Relaxed structures from a DFT study of SiBr4 adsorbed on hydroxylated monoclinic HfO2(-111), with 2.3 terminal OH and 2.3 bridging OH per nm²

They can include metastable forms and reference structures, such as a clean host or a free molecule. Learned potentials proposed many of the starting structures, and made any amorphous part.

A slab (Br4H12Hf36O78Si), relaxed in r2SCAN+rVV10 with the first 45 atoms held:
131
Lattice="11.8704 0 0 -4.9449 11.0328 0 0 0 32" pbc="T T F"
H 5.751 0.775 5.004
H 0.148 4.439 5
H 6.411 8.122 5.001
O 6.536 0.742 5.556
O 0.933 4.409 5.553
O 7.196 8.091 5.554
H 7.313 2.317 5.789
H 1.708 5.995 5.787
H -3.897 9.674 5.787
O 7.827 3.063 6.194
O 2.221 6.74 6.193
O -3.384 10.418 6.194
O 10.59 0.437 6.717
O 4.985 4.115 6.717
O -0.62 7.793 6.717
O 4.18 0.523 6.891
O -1.425 4.201 6.891
O 4.84 7.878 6.891
O 1.743 1.992 7.309
Hf 9.5 2.307 7.263
O 8.008 5.67 7.308
Hf 3.895 5.984 7.263
O 2.403 9.348 7.307
Hf -1.71 9.662 7.263
Hf 6.26 0.164 7.485
O 8.253 0.694 7.528
Hf 3.756 2.563 7.468
Hf 0.655 3.841 7.484
O 2.648 4.372 7.528
Hf -1.849 6.241 7.467
Hf 6.92 7.519 7.484
O -2.957 8.05 7.527
Hf 4.416 9.918 7.467
Hf 0.508 0.409 7.787
Hf 6.774 4.087 7.787
Hf 1.168 7.764 7.787
O 5.817 2.115 8.188
O 0.213 5.793 8.187
O 6.478 9.47 8.187
O -0.555 2.245 8.378
O 5.71 5.923 8.378
O 0.104 9.6 8.378
O 8.502 3.201 8.729
O 2.897 6.879 8.728
O -2.708 10.556 8.728
O 3.712 2.791 9.423
O -1.895 6.474 9.434
O 4.373 10.154 9.427
O 6.612 0.151 9.792
O 1.014 3.824 9.781
O 7.295 7.524 9.789
O 6.476 3.994 9.945
O 0.861 7.667 9.943
O 0.204 0.29 9.959
Hf 5.496 1.977 10.284
Hf -0.117 5.661 10.298
Hf 6.155 9.331 10.289
O -1.391 4.088 10.539
Hf 6.006 5.983 10.539
O 4.868 7.762 10.506
O 4.213 0.415 10.565
Hf -0.267 2.284 10.555
Hf 0.38 9.654 10.585
O 9.639 1.669 10.729
Hf 8.515 3.505 10.741
O 4.051 5.359 10.746
Hf 2.904 7.181 10.738
O -1.579 9.046 10.713
Hf -2.697 10.857 10.775
Hf 8.355 0.12 10.985
Hf 2.753 3.799 10.964
Hf -2.82 7.48 11.004
O 2.405 9.164 11.339
O 1.782 1.802 11.351
O 8.053 5.5 11.351
O 7.231 1.961 11.5
O 1.637 5.636 11.485
O -3.978 9.297 11.56
O 4.503 2.905 11.836
O -1.055 6.628 11.87
O 5.109 10.188 11.854
O 6.107 6.495 12.549
O -0.24 2.688 12.556
O 0.372 10.013 12.646
O 8.865 3.543 12.861
O 3.252 7.207 12.884
O -2.309 10.876 12.963
O 8.037 0.039 13.096
O 2.438 3.71 13.053
O -3.054 7.442 13.118
O 0.165 0.145 13.447
Hf 1.472 1.708 13.486
Hf 7.78 5.398 13.458
Hf 2.155 9.056 13.456
O 6.468 3.89 13.584
Hf 7.655 2.045 13.777
Hf 4.501 3.283 13.764
O 0.009 5.087 13.802
Hf 2.007 5.625 13.774
Hf -3.644 9.365 13.789
Hf 5.141 10.59 13.791
Hf -1.067 6.819 13.886
O 0.921 7.466 13.853
O 5.694 1.522 14.041
Hf 5.006 7.182 14.034
Hf -1.268 3.467 14.069
O 6.332 8.802 14.073
Hf -0.543 10.991 14.204
O 9.713 1.522 14.363
O 4.097 5.291 14.391
O 3.283 1.764 14.5
O -2.336 5.302 14.517
O 3.922 8.995 14.539
O -1.61 9.165 14.805
O 1.236 10.038 15.027
O 0.427 2.715 15.079
O 6.6 6.22 15.142
H 0.958 3.441 15.5
O 7.792 2.91 15.599
O 1.767 5.004 15.695
H 6.367 5.455 15.684
O -3.344 7.975 15.674
H 1.255 9.783 15.954
H 7.808 7.526 16.136
Br -3.856 10.822 16.187
H 8.335 2.514 16.287
H 2.542 4.965 16.26
Si -2.12 8.872 16.453
Br -0.501 7.15 16.681
Br -0.691 10.777 17.126
Br -2.895 8.566 18.601

A slab (Br4H12Hf36O78Si), relaxed in r2SCAN+rVV10 with the first 45 atoms held:
131
Lattice="11.8704 0 0 -4.9449 11.0328 0 0 0 32" pbc="T T F"
H 5.751 0.775 5.004
H 0.148 4.439 5
H 6.411 8.122 5.001
O 6.536 0.742 5.556
O 0.933 4.409 5.553
O 7.196 8.091 5.554
H 7.313 2.317 5.789
H 1.708 5.995 5.787
H -3.897 9.674 5.787
O 7.827 3.063 6.194
O 2.221 6.74 6.193
O -3.384 10.418 6.194
O 10.59 0.437 6.717
O 4.985 4.115 6.717
O -0.62 7.793 6.717
O 4.18 0.523 6.891
O -1.425 4.201 6.891
O 4.84 7.878 6.891
O 1.743 1.992 7.309
Hf 9.5 2.307 7.263
O 8.008 5.67 7.308
Hf 3.895 5.984 7.263
O 2.403 9.348 7.307
Hf -1.71 9.662 7.263
Hf 6.26 0.164 7.485
O 8.253 0.694 7.528
Hf 3.756 2.563 7.468
Hf 0.655 3.841 7.484
O 2.648 4.372 7.528
Hf -1.849 6.241 7.467
Hf 6.92 7.519 7.484
O -2.957 8.05 7.527
Hf 4.416 9.918 7.467
Hf 0.508 0.409 7.787
Hf 6.774 4.087 7.787
Hf 1.168 7.764 7.787
O 5.817 2.115 8.188
O 0.213 5.793 8.187
O 6.478 9.47 8.187
O -0.555 2.245 8.378
O 5.71 5.923 8.378
O 0.104 9.6 8.378
O 8.502 3.201 8.729
O 2.897 6.879 8.728
O -2.708 10.556 8.728
O 3.701 2.755 9.433
O -1.9 6.467 9.43
O 4.364 10.135 9.432
O 6.612 0.158 9.807
O 1.015 3.804 9.797
O 7.285 7.532 9.784
O 6.467 3.976 9.942
O 0.858 7.665 9.94
O 0.209 0.297 9.952
Hf 5.495 1.981 10.289
Hf -0.114 5.654 10.293
Hf 6.159 9.332 10.28
O -1.383 4.084 10.543
Hf 5.993 5.974 10.525
O 4.872 7.767 10.549
O 4.223 0.413 10.626
Hf -0.279 2.278 10.595
Hf 0.387 9.643 10.592
O 9.621 1.665 10.692
Hf 8.524 3.508 10.728
O 4.03 5.351 10.701
Hf 2.897 7.172 10.748
O -1.581 9.041 10.694
Hf -2.691 10.844 10.77
Hf 8.357 0.106 10.996
Hf 2.749 3.799 10.975
Hf -2.836 7.485 10.985
O 8.037 5.503 11.307
O 2.409 9.149 11.345
O 1.779 1.759 11.402
O 7.241 1.956 11.545
O 1.62 5.638 11.481
O -3.981 9.328 11.552
O 4.545 2.95 11.841
O 5.177 10.262 11.847
O -1.063 6.646 11.854
O 6.029 6.362 12.538
O -0.281 2.599 12.608
O 0.356 9.933 12.653
O 8.892 3.554 12.805
O 3.213 7.185 12.901
O 2.426 3.724 13.038
O -3.121 7.41 13.082
O -2.308 10.774 13.056
O 3.042 11.005 13.092
Hf 7.766 5.391 13.422
Hf 1.429 1.716 13.517
Hf 2.133 9.022 13.485
Hf 7.723 2.031 13.72
O 6.524 3.826 13.714
Hf 4.518 3.318 13.77
O -0.022 5.035 13.84
Hf 1.969 5.593 13.822
Hf -1.075 6.809 13.842
Hf -3.613 9.309 13.832
Hf 5.148 10.512 13.788
O 0.245 0.092 13.914
O 0.902 7.429 13.94
Hf 5.005 7.138 14.044
O 6.334 8.744 13.962
O 5.752 1.511 14.094
Hf 4.457 0.004 14.187
O 9.725 1.426 14.168
Hf -1.367 3.441 14.194
O 3.296 1.8 14.393
O 4.078 5.269 14.401
O -2.356 5.351 14.472
O 3.931 8.962 14.551
O -1.769 8.613 14.945
O 6.645 6.241 15.03
O 0.41 2.678 15.129
O 1.153 9.973 15.072
O 8.601 3.047 15.417
H 0.924 3.419 15.547
O 1.756 4.963 15.73
H 7.17 6.504 15.821
H 8.197 3.788 15.883
H 1.007 9.492 15.907
O -3.649 9.408 16.01
H 2.509 4.95 16.326
Br 3.8 0.082 16.741
Si -2.155 8.72 16.67
H -4.246 9.788 16.666
Br 8.775 6.582 17.177
Br -0.021 7.847 17.231
Br -2.803 9.37 18.854

A slab (Br4H12Hf36O78Si), relaxed in r2SCAN+rVV10 with the first 45 atoms held:
131
Lattice="11.8704 0 0 -4.9449 11.0328 0 0 0 32" pbc="T T F"
H 5.751 0.775 5.004
H 0.148 4.439 5
H 6.411 8.122 5.001
O 6.536 0.742 5.556
O 0.933 4.409 5.553
O 7.196 8.091 5.554
H 7.313 2.317 5.789
H 1.708 5.995 5.787
H -3.897 9.674 5.787
O 7.827 3.063 6.194
O 2.221 6.74 6.193
O -3.384 10.418 6.194
O 10.59 0.437 6.717
O 4.985 4.115 6.717
O -0.62 7.793 6.717
O 4.18 0.523 6.891
O -1.425 4.201 6.891
O 4.84 7.878 6.891
O 1.743 1.992 7.309
Hf 9.5 2.307 7.263
O 8.008 5.67 7.308
Hf 3.895 5.984 7.263
O 2.403 9.348 7.307
Hf -1.71 9.662 7.263
Hf 6.26 0.164 7.485
O 8.253 0.694 7.528
Hf 3.756 2.563 7.468
Hf 0.655 3.841 7.484
O 2.648 4.372 7.528
Hf -1.849 6.241 7.467
Hf 6.92 7.519 7.484
O -2.957 8.05 7.527
Hf 4.416 9.918 7.467
Hf 0.508 0.409 7.787
Hf 6.774 4.087 7.787
Hf 1.168 7.764 7.787
O 5.817 2.115 8.188
O 0.213 5.793 8.187
O 6.478 9.47 8.187
O -0.555 2.245 8.378
O 5.71 5.923 8.378
O 0.104 9.6 8.378
O 8.502 3.201 8.729
O 2.897 6.879 8.728
O -2.708 10.556 8.728
O 3.699 2.765 9.434
O -1.909 6.428 9.44
O 4.36 10.128 9.429
O 6.614 0.149 9.783
O 1.003 3.833 9.809
O 7.277 7.5 9.787
O 0.204 0.306 9.942
O 6.466 3.98 9.937
O 0.866 7.644 9.941
Hf 5.495 1.974 10.295
Hf -0.125 5.659 10.307
Hf 6.157 9.336 10.289
Hf 5.995 5.96 10.549
Hf 0.395 9.628 10.543
O 4.231 0.407 10.618
Hf -0.276 2.286 10.607
O -1.381 4.09 10.649
O 4.881 7.771 10.591
O 9.629 1.69 10.696
O 4.013 5.358 10.677
Hf 2.915 7.182 10.743
O -1.582 9.025 10.657
Hf -2.695 10.83 10.732
Hf 8.508 3.5 10.754
Hf 8.361 0.122 10.979
Hf 2.762 3.788 10.978
Hf -2.847 7.473 10.996
O 1.789 1.779 11.332
O 2.431 9.149 11.334
O 8.021 5.472 11.36
O 7.242 1.961 11.491
O 1.634 5.626 11.541
O -3.974 9.311 11.492
O 4.542 3 11.843
O 5.215 10.36 11.83
O -1.045 6.682 11.867
O 5.967 6.248 12.578
O 0.374 9.856 12.574
O -0.234 2.538 12.658
O 3.206 7.215 12.902
O -2.399 10.862 12.896
O 8.792 3.54 12.95
O 2.405 3.621 13.09
O -3.188 7.366 13.069
O 3.054 10.995 13.055
Hf 1.519 1.624 13.428
Hf 7.695 5.377 13.505
Hf 2.14 9.038 13.495
O 5.601 1.373 13.706
Hf 1.995 5.6 13.715
O 6.266 8.742 13.748
Hf 7.593 1.909 13.804
Hf 4.498 3.197 13.807
O -0.013 5.035 13.818
Hf -1.107 6.906 13.849
Hf -3.621 9.273 13.827
Hf 5.159 10.571 13.787
O 6.491 3.766 13.986
O 0.939 7.417 13.995
Hf -0.583 10.812 14.038
O 0.271 0.106 14.06
Hf -1.372 3.525 14.136
Hf 4.989 7.161 14.07
O 9.682 1.514 14.254
O 4.024 5.232 14.325
O -1.546 8.933 14.411
O -2.384 5.415 14.492
O 3.932 9.041 14.537
O 3.278 1.627 14.559
O 6.657 6.385 15.106
O 1.091 10.057 15.09
O 0.65 2.709 15.219
H 1.098 3.578 15.546
H 7.181 7.115 15.529
H 1.616 10.785 15.516
O 7.325 1.322 15.709
O 7.973 8.664 15.745
O 1.731 4.949 15.761
H 0.267 2.273 16.001
H 8.05 1.473 16.326
H -3.121 8.618 16.309
Br 10.021 3.34 16.772
Br -0.385 6.958 17.008
Si 1.541 5.817 17.073
Br 3.18 7.316 17.175
Br 1.546 4.591 18.884
